Relaxed structures: Pnna BiNbO4(110) on C2/c BiVO4(11-1)

1 cell of BiNbO4(110) on 2 of BiVO4(11-1), with [001] along [101]; the film is strained by +2.8% and −2.6% in the plane and −0.1% along its normal. The learned potential PET-MAD placed the film on the substrate, for up to three pairs of terminations. DFT then relaxed up to 6 Å on each side of the interface, with the rest of the substrate held and the rest of the film rigid, and the same atoms of each slab alone.

The interface (32 Bi, 16 Nb, 128 O and 16 V atoms), relaxed in r2SCAN+rVV10:
192
Lattice="5.1177 0 0 -0.0016 12.6431 0 0 0 53.76" pbc="T T F"
O 0.85 4.453 7.01
O 3.408 10.774 7.01
Bi 5.084 0.012 7.231
Bi 2.524 6.333 7.231
O 4.489 2.168 7.413
O 1.929 8.49 7.413
O 1.833 1.114 7.868
O 4.391 7.436 7.868
V 5.01 3.641 8.079
V 2.45 9.962 8.079
O 3.582 4.681 8.366
O 1.023 11.002 8.366
O 1.437 6.241 9.081
O 3.995 12.562 9.081
V 2.586 0.969 9.368
V 0.026 7.29 9.368
O 0.704 3.413 9.623
O 3.262 9.735 9.623
O 3.255 2.368 10.137
O 0.695 8.69 10.137
O 1.401 0.374 10.4
O 3.959 6.695 10.4
Bi 2.519 4.568 10.47
Bi 5.077 10.89 10.47
Bi 5.099 2.014 11.702
Bi 2.539 8.335 11.702
O 1.248 6.221 11.84
O 3.806 12.543 11.84
O 4.398 4.277 12.054
O 1.838 10.598 12.054
O 1.839 3.327 12.473
O 4.397 9.649 12.473
V 0.003 5.631 12.852
V 2.561 11.953 12.852
O 1.292 0.441 13.131
O 3.85 6.762 13.131
O 3.833 1.874 13.733
O 1.273 8.196 13.733
V 2.562 3.005 14.012
V 0.002 9.327 14.012
O 0.726 5.309 14.39
O 3.284 11.631 14.39
O 3.285 4.359 14.81
O 0.725 10.681 14.81
O 1.291 2.45 15.037
O 3.849 8.772 15.037
Bi 0.003 0.347 15.187
Bi 2.561 6.668 15.187
Bi 0.002 4.034 16.351
Bi 2.56 10.355 16.351
O 3.832 1.93 16.501
O 1.272 8.252 16.501
O 1.838 0.021 16.728
O 4.396 6.343 16.728
O 1.837 5.393 17.148
O 4.395 11.714 17.148
V 2.561 1.375 17.526
V 0.001 7.697 17.526
O 1.29 2.506 17.805
O 3.848 8.828 17.805
O 3.831 3.94 18.407
O 1.271 10.261 18.407
V 2.56 5.071 18.686
V 0 11.393 18.686
O 3.284 1.054 19.064
O 0.724 7.375 19.064
O 0.691 0.087 19.503
O 3.236 6.412 19.541
O 1.326 4.427 19.665
O 3.855 10.809 19.708
Bi 0.04 2.433 19.827
Bi 2.593 8.826 19.852
Bi 0.007 6.161 20.956
Bi 2.563 12.476 21.145
O 1.234 10.356 21.23
O 3.957 3.86 21.307
O 4.402 8.37 21.317
O 1.773 2.026 21.398
O 1.753 7.48 22.006
O 4.302 0.96 22.242
V 2.564 3.362 22.205
V 5.096 9.713 22.2
O 1.386 4.602 22.354
O 3.725 10.771 22.477
O 3.951 6.11 22.887
O 1.481 12.392 23.261
V 2.604 7.083 23.421
V 0.011 0.588 23.705
O 0.608 9.463 23.732
O 3.02 3.035 23.785
Bi 5.053 4.479 24.175
O 3.185 8.471 24.198
Bi 2.587 10.631 24.408
O 1.543 6.239 24.537
O 0.469 1.937 24.7
O 4.232 12.252 24.735
O 3.992 5.996 25.468
O 1.407 4.12 25.829
Bi 2.017 2.201 26.383
Nb 2.432 5.674 26.431
O 3.089 10.276 26.778
O 1.649 7.327 26.967
Bi 4.726 8.14 26.994
O 3.534 3.9 27.205
O 3.825 6.298 27.895
O 1.508 12.404 27.918
O 0.606 2.432 28.014
O 1.213 5.124 28.156
Nb 2.296 10.761 28.34
O 0.831 9.475 28.46
Nb 4.79 4.242 28.633
O 3.653 8.635 29.097
Bi 0.075 0.735 29.339
O 3.705 11.266 29.477
Bi 2.456 6.858 29.577
O 3.754 2.759 29.857
O 4.058 5.334 30.057
Nb 4.906 9.637 30.338
O 1.123 3.869 30.418
O 1.013 11.171 30.467
O 1.593 1.126 30.809
O 0.97 8.418 31.113
Nb 2.435 2.892 31.222
O 3.22 7.03 31.748
O 3.637 9.715 31.684
Bi 4.818 5.64 32.084
Bi 2.247 11.962 32.086
O 3.227 4.239 32.431
O 3.634 1.557 32.49
Nb 2.397 8.392 32.915
O 1.092 2.785 33.038
O 1.544 10.132 33.298
O 0.675 12.582 33.427
O 1.124 7.285 33.689
Nb 4.94 1.676 33.813
O 3.7 8.509 34.239
O 4.119 5.822 34.299
Bi 2.52 4.432 34.639
Bi 5.088 10.752 34.64
O 3.7 0.341 35.04
O 4.105 3.024 34.984
Nb 4.941 7.181 35.467
O 1.122 1.569 35.589
O 0.675 8.92 35.849
O 1.539 11.372 35.985
O 1.099 6.074 36.243
Nb 2.398 0.467 36.366
O 3.637 7.294 36.789
O 3.22 4.609 36.853
Bi 4.818 3.219 37.19
Bi 2.248 9.541 37.191
O 3.227 1.818 37.536
O 3.633 11.779 37.595
Nb 2.398 5.971 38.02
O 1.092 0.364 38.144
O 1.545 7.71 38.403
O 0.675 10.161 38.532
O 1.124 4.864 38.794
Nb 4.938 11.899 38.918
O 3.7 6.088 39.344
O 4.119 3.401 39.404
Bi 2.52 2.011 39.744
Bi 5.088 8.331 39.745
O 4.105 0.603 40.09
O 3.698 10.563 40.145
Nb 4.942 4.76 40.572
O 1.246 11.872 40.709
O 0.618 6.517 41.002
O 1.338 9.07 41.271
O 1.144 3.699 41.384
Nb 2.468 10.707 41.534
O 3.148 2.076 41.943
O 3.652 4.808 41.893
Bi 4.937 0.732 42.246
Bi 2.121 7.24 42.468
O 3.557 9.084 42.508
O 3.886 11.553 42.631
Nb 2.373 3.474 43.054
O 1.388 11.024 43.338
Nb 5.022 9.823 43.586
O 1.47 5.174 43.744
O 0.764 8.127 43.849
O 1.152 2.417 43.896
O 4.019 0.951 44.256
O 3.794 3.62 44.39
Bi 4.952 5.291 45.038
O 4.396 10.239 45.195
Bi 2.9 12.273 45.477
Nb 5.016 2.042 45.65
O 1.194 0.809 45.97
O 0.469 3.764 46.292
O 3.776 1.249 46.738

The strained slab of Pnna BiNbO4(110) alone (16 Bi, 16 Nb and 64 O atoms), relaxed in r2SCAN+rVV10:
96
Lattice="5.1177 0 0 -0.0016 12.6431 0 0 0 35.84" pbc="T T F"
O 2.524 6.79 6.918
O 1.787 3.805 7.664
O 0.007 6.104 7.831
Bi 3.92 7.943 7.993
Nb 1.697 5.628 8.192
O 2.898 9.934 8.705
Bi 2.449 2.322 8.964
O 2.817 6.854 9.425
O 3.629 3.875 9.704
O 1.095 5.138 10.077
O 1.534 12.118 10.131
O 0.838 2.388 10.281
Nb 2.378 10.404 10.358
O 0.953 9.272 10.773
Nb 4.982 4.093 11.003
O 3.551 8.653 11.324
O 3.833 11.135 11.424
Bi 0.158 0.345 11.488
Bi 2.401 6.911 11.659
O 4.203 5.593 11.962
O 3.755 2.787 12.153
Nb 4.871 9.548 12.489
O 1.124 3.914 12.621
O 0.855 11.217 12.773
O 1.605 1.091 12.986
O 0.949 8.368 13.321
Nb 2.434 2.813 13.444
O 3.196 7.021 13.92
O 3.614 9.705 13.856
Bi 4.794 5.63 14.257
Bi 2.224 11.952 14.258
O 3.203 4.229 14.603
O 3.61 1.547 14.662
Nb 2.374 8.382 15.087
O 1.069 2.775 15.211
O 1.521 10.122 15.47
O 0.651 12.572 15.6
O 1.1 7.275 15.862
Nb 4.916 1.667 15.985
O 3.676 8.499 16.411
O 4.095 5.812 16.471
Bi 2.496 4.422 16.811
Bi 5.064 10.742 16.812
O 3.676 0.331 17.213
O 4.081 3.014 17.157
Nb 4.918 7.171 17.639
O 1.098 1.559 17.762
O 0.651 8.911 18.022
O 1.515 11.362 18.158
O 1.075 6.064 18.415
Nb 2.374 0.457 18.538
O 3.197 4.599 19.025
O 3.614 7.284 18.961
Bi 4.795 3.209 19.362
Bi 2.224 9.531 19.363
O 3.203 1.808 19.708
O 3.609 11.769 19.767
Nb 2.374 5.961 20.192
O 1.069 0.354 20.316
O 1.521 7.701 20.576
O 0.652 10.151 20.705
O 1.1 4.854 20.967
Nb 4.915 11.889 21.09
O 3.676 6.078 21.516
O 4.096 3.391 21.577
Bi 2.496 2.001 21.916
Bi 5.065 8.321 21.917
O 4.082 0.593 22.262
O 3.675 10.553 22.318
Nb 4.918 4.75 22.744
O 1.222 11.862 22.881
O 0.594 6.507 23.174
O 1.315 9.06 23.443
O 1.121 3.689 23.556
Nb 2.445 10.697 23.706
O 3.124 2.067 24.115
O 3.628 4.798 24.066
Bi 4.914 0.723 24.419
Bi 2.098 7.23 24.64
O 3.533 9.074 24.68
O 3.862 11.543 24.803
Nb 2.349 3.464 25.226
O 1.365 11.014 25.51
Nb 4.999 9.813 25.759
O 1.447 5.164 25.916
O 0.74 8.118 26.021
O 1.128 2.407 26.068
O 3.996 0.941 26.428
O 3.77 3.61 26.563
Bi 4.928 5.281 27.21
O 4.372 10.229 27.368
Bi 2.877 12.263 27.65
Nb 4.992 2.032 27.822
O 1.17 0.799 28.142
O 0.445 3.754 28.464
O 3.752 1.239 28.911

The interface (32 Bi, 16 Nb, 128 O and 16 V atoms), relaxed in r2SCAN+rVV10:
192
Lattice="5.1177 0 0 -0.0016 12.6431 0 0 0 53.76" pbc="T T F"
O 0.85 4.453 7.186
O 3.408 10.774 7.186
Bi 5.084 0.012 7.407
Bi 2.524 6.333 7.407
O 4.489 2.168 7.59
O 1.929 8.49 7.59
O 1.833 1.114 8.044
O 4.391 7.436 8.044
V 5.01 3.641 8.255
V 2.45 9.962 8.255
O 3.582 4.681 8.542
O 1.023 11.002 8.542
O 1.437 6.241 9.257
O 3.995 12.562 9.257
V 2.586 0.969 9.544
V 0.026 7.29 9.544
O 0.704 3.413 9.8
O 3.262 9.735 9.8
O 3.255 2.368 10.314
O 0.695 8.69 10.314
O 1.401 0.374 10.576
Bi 2.519 4.568 10.646
O 3.959 6.695 10.576
Bi 5.077 10.89 10.646
Bi 5.099 2.014 11.879
Bi 2.539 8.335 11.879
O 1.248 6.221 12.017
O 3.806 12.543 12.017
O 4.398 4.277 12.23
O 1.838 10.598 12.23
O 1.839 3.327 12.65
O 4.397 9.649 12.65
V 0.003 5.631 13.028
V 2.561 11.953 13.028
O 1.292 0.441 13.307
O 3.85 6.762 13.307
O 3.833 1.874 13.909
O 1.273 8.196 13.909
V 2.562 3.005 14.188
V 0.002 9.327 14.188
O 0.726 5.309 14.566
O 3.284 11.631 14.566
O 3.285 4.359 14.986
O 0.725 10.681 14.986
O 1.291 2.45 15.213
O 3.849 8.772 15.213
Bi 0.003 0.347 15.363
Bi 2.561 6.668 15.363
Bi 0.002 4.034 16.527
Bi 2.56 10.355 16.527
O 3.832 1.93 16.678
O 1.272 8.252 16.678
O 1.838 0.021 16.904
O 4.396 6.343 16.904
O 1.837 5.393 17.324
O 4.395 11.714 17.324
V 2.561 1.375 17.702
V 0.001 7.697 17.702
O 1.29 2.506 17.981
O 3.848 8.828 17.981
O 3.831 3.94 18.583
O 1.271 10.261 18.583
V 2.56 5.071 18.862
V 0 11.393 18.862
O 3.284 1.054 19.241
O 0.724 7.375 19.241
O 0.686 0.12 19.644
O 3.272 6.416 19.642
O 1.276 4.521 19.883
O 3.845 10.814 19.874
Bi 0.014 2.42 20.03
Bi 2.581 8.748 20.013
Bi 0.053 6.122 21.216
O 1.241 10.396 21.205
Bi 2.595 12.39 21.217
O 3.799 4.003 21.421
O 4.434 8.398 21.492
O 1.816 2.1 21.59
O 1.902 7.38 22.093
O 4.366 1.033 22.161
V 0.015 9.784 22.251
V 2.499 3.466 22.399
O 1.241 4.618 22.627
O 3.811 10.854 22.649
O 1.446 12.31 23.256
O 3.886 6.029 23.395
V 0.095 0.754 23.621
O 0.884 9.373 23.619
V 2.611 7.173 23.662
O 3.142 3.251 23.994
O 0.609 2.203 24.248
O 3.357 8.477 24.443
Bi 4.9 4.384 24.605
Bi 2.456 10.779 24.619
O 1.435 6.613 24.834
O 4.211 12.61 24.824
O 0.527 10.316 25.907
O 1.609 0.159 25.975
Bi 0.299 7.779 26.286
O 4.242 5.969 26.388
Nb 0.079 11.987 26.565
O 4.224 3.502 26.718
Bi 2.579 2.148 27.067
O 3.374 10.887 27.286
O 4.176 0.826 27.457
Nb 4.829 4.859 27.99
O 0.922 6.426 28.053
O 1.583 8.928 28.307
O 0.822 11.743 28.361
O 1.095 3.715 28.583
Nb 2.359 10.621 28.779
O 3.113 2.318 29.239
O 3.587 5.072 29.307
Bi 2.141 7.271 29.626
Bi 4.693 0.839 29.654
O 3.087 12.111 29.946
O 3.567 9.492 29.985
Nb 2.23 3.617 30.458
O 1.054 10.533 30.649
O 1.341 5.314 30.788
O 0.471 7.755 30.904
O 1.018 2.483 31.246
Nb 4.839 9.525 31.374
O 3.973 1.025 31.837
O 3.555 3.71 31.773
Bi 4.944 5.957 32.175
Bi 2.374 12.278 32.173
O 3.966 10.877 32.52
O 3.559 8.195 32.579
Nb 4.795 2.387 33.003
O 0.983 9.423 33.127
O 0.53 4.127 33.387
O 1.399 6.577 33.516
O 0.952 1.28 33.778
Nb 2.253 8.315 33.901
O 3.493 2.504 34.327
O 3.073 12.46 34.388
Bi 2.104 4.747 34.728
Bi 4.673 11.07 34.728
O 3.493 6.979 35.129
O 3.088 9.662 35.073
Nb 2.251 1.176 35.556
O 0.953 8.207 35.678
O 1.4 2.915 35.938
O 0.535 5.367 36.074
O 0.977 0.069 36.332
Nb 4.795 7.105 36.455
O 3.556 1.289 36.878
O 3.972 11.247 36.942
Bi 4.945 3.536 37.28
Bi 2.374 9.857 37.278
O 3.966 8.456 37.625
O 3.559 5.774 37.684
Nb 4.794 12.609 38.108
O 0.983 7.002 38.232
O 0.53 1.706 38.492
O 1.399 4.156 38.621
O 0.95 11.502 38.883
Nb 2.253 5.894 39.006
O 3.493 0.083 39.432
O 3.073 10.039 39.493
Bi 2.104 2.325 39.834
Bi 4.673 8.649 39.833
O 3.494 4.558 40.234
O 3.088 7.241 40.178
Nb 2.25 11.398 40.661
O 0.941 5.832 40.806
O 1.516 0.447 41.16
O 0.547 2.915 41.183
O 1.059 10.259 41.541
Nb 4.859 4.619 41.558
O 3.729 11.468 41.854
O 3.976 8.775 42.02
Bi 2.332 7.378 42.322
O 3.323 3.084 42.372
Bi 4.838 1.112 42.557
O 3.745 5.886 42.736
Nb 4.661 10.24 43.111
O 0.688 4.557 43.36
O 0.583 11.774 43.781
Nb 2.446 2.956 43.995
O 0.874 1.896 44.124
O 0.587 8.878 44.081
O 3.242 10.466 44.318
O 3.42 1.415 44.486
O 2.97 7.531 44.706
Bi 4.498 5.743 44.801
O 3.009 4.277 45.204
Bi 2.076 12.041 45.254
Nb 1.652 8.6 45.611
O 1.627 10.308 46.453
O 0.684 7.475 46.56

The strained slab of Pnna BiNbO4(110) alone (16 Bi, 16 Nb and 64 O atoms), relaxed in r2SCAN+rVV10:
96
Lattice="5.1177 0 0 -0.0016 12.6431 0 0 0 34.56" pbc="T T F"
O 0.1 11.041 6.673
O 1.428 1.048 7.163
Nb 0.3 12.387 7.793
O 4.291 4.25 8.052
Bi 4.994 8.686 8.215
Bi 2.65 2.521 8.382
O 3.986 0.787 8.598
O 3.804 10.316 8.989
O 1.341 6.157 9.116
O 4.056 7.137 9.272
O 1.225 11.79 9.335
Nb 5.01 5.013 9.509
O 1.413 8.981 9.634
O 1.02 3.478 9.963
Nb 2.444 10.569 10.259
O 3.192 2.315 10.572
Bi 2.431 7.083 10.71
O 3.587 5.035 10.813
Bi 4.702 0.895 11.019
O 3.11 12.101 11.283
O 3.443 9.38 11.472
Nb 2.241 3.586 11.808
O 0.98 10.573 11.862
O 1.205 5.189 12.004
O 0.447 7.728 12.296
O 1.038 2.359 12.569
Nb 4.895 9.419 12.725
O 3.57 3.671 13.115
O 3.988 0.987 13.178
Bi 4.959 5.918 13.517
Bi 2.389 12.239 13.515
O 3.574 8.156 13.921
O 3.98 10.838 13.862
Nb 4.81 2.348 14.345
O 0.998 9.384 14.469
O 0.545 4.088 14.729
O 1.414 6.538 14.858
O 0.967 1.241 15.12
Nb 2.268 8.276 15.243
O 3.508 2.465 15.669
O 3.088 12.421 15.73
Bi 2.119 4.708 16.07
Bi 4.687 11.031 16.069
O 3.102 9.623 16.415
O 3.508 6.94 16.471
Nb 2.266 1.137 16.898
O 0.968 8.169 17.02
O 1.415 2.877 17.28
O 0.55 5.328 17.416
O 0.992 0.031 17.673
Nb 4.81 7.066 17.797
O 3.571 1.251 18.22
O 3.986 11.209 18.283
Bi 4.96 3.497 18.622
Bi 2.389 9.818 18.62
O 3.574 5.736 19.026
O 3.981 8.418 18.967
Nb 4.809 12.57 19.45
O 0.998 6.963 19.574
O 0.545 1.667 19.834
O 1.414 4.117 19.963
O 0.965 11.463 20.225
Nb 2.268 5.855 20.348
O 3.508 0.044 20.774
O 3.088 10 20.835
Bi 2.119 2.287 21.175
Bi 4.688 8.61 21.174
O 3.103 7.202 21.52
O 3.509 4.519 21.576
Nb 2.265 11.359 22.003
O 0.955 5.794 22.148
O 1.531 0.409 22.502
O 0.562 2.876 22.525
Nb 4.874 4.58 22.899
O 1.074 10.22 22.882
O 3.744 11.43 23.196
O 3.991 8.736 23.362
O 3.338 3.045 23.714
Bi 2.347 7.339 23.664
Bi 4.853 1.074 23.899
O 3.76 5.847 24.078
Nb 4.676 10.201 24.453
O 0.703 4.519 24.702
O 0.598 11.735 25.123
Nb 2.461 2.917 25.337
O 0.602 8.839 25.423
O 0.889 1.858 25.465
O 3.257 10.427 25.66
O 3.435 1.376 25.828
O 2.985 7.492 26.048
Bi 4.513 5.705 26.143
O 3.024 4.238 26.546
Bi 2.091 12.002 26.596
Nb 1.667 8.561 26.953
O 1.642 10.269 27.794
O 0.699 7.436 27.902
